Relaxed structures: Fe3In2B2

In Fe3In2B2, the spins of the Fe atoms were started parallel, alternating in sign from one plane of Fe to the next, or absent. Indices refer to the conventional cell of the ordered crystal (Cmmm). The atoms, the lattice and the sizes of the moments relaxed in each state.

Fe3In2B2 (Cmmm), spins ferromagnetic, relaxed in PBEsol (VASP):
{"group": "Cmmm", "cell": {"a": 2.92, "b": 19.681, "c": 2.855}, "sites": [["B", "4j", 0, 0.2743, 0.5], ["Fe", "2a", 0, 0, 0], ["Fe", "4i", 0, 0.1956, 0], ["In", "4j", 0, 0.4049, 0.5]]}

Fe3In2B2 (Cmmm), spins alternating (001) planes, relaxed in PBEsol (VASP):
{"group": "Cmmm", "cell": {"a": 2.904, "b": 19.313, "c": 2.917}, "sites": [["B", "4j", 0, 0.2747, 0.5], ["Fe", "2a", 0, 0, 0], ["Fe", "4i", 0, 0.1952, 0], ["In", "4j", 0, 0.4068, 0.5]]}

Fe3In2B2 (Cmmm), spins alternating (100) planes, relaxed in PBEsol (VASP):
{"group": "Cmmm", "cell": {"a": 2.922, "b": 19.659, "c": 2.851}, "sites": [["B", "4j", 0, 0.2745, 0.5], ["Fe", "2a", 0, 0, 0], ["Fe", "4i", 0, 0.1953, 0], ["In", "4j", 0, 0.4047, 0.5]]}

Fe3In2B2 (Cmmm), no spin, relaxed in PBEsol (VASP):
{"group": "Cmmm", "cell": {"a": 2.916, "b": 19.235, "c": 2.847}, "sites": [["B", "4j", 0, 0.2752, 0.5], ["Fe", "2a", 0, 0, 0], ["Fe", "4i", 0, 0.1944, 0], ["In", "4j", 0, 0.4099, 0.5]]}
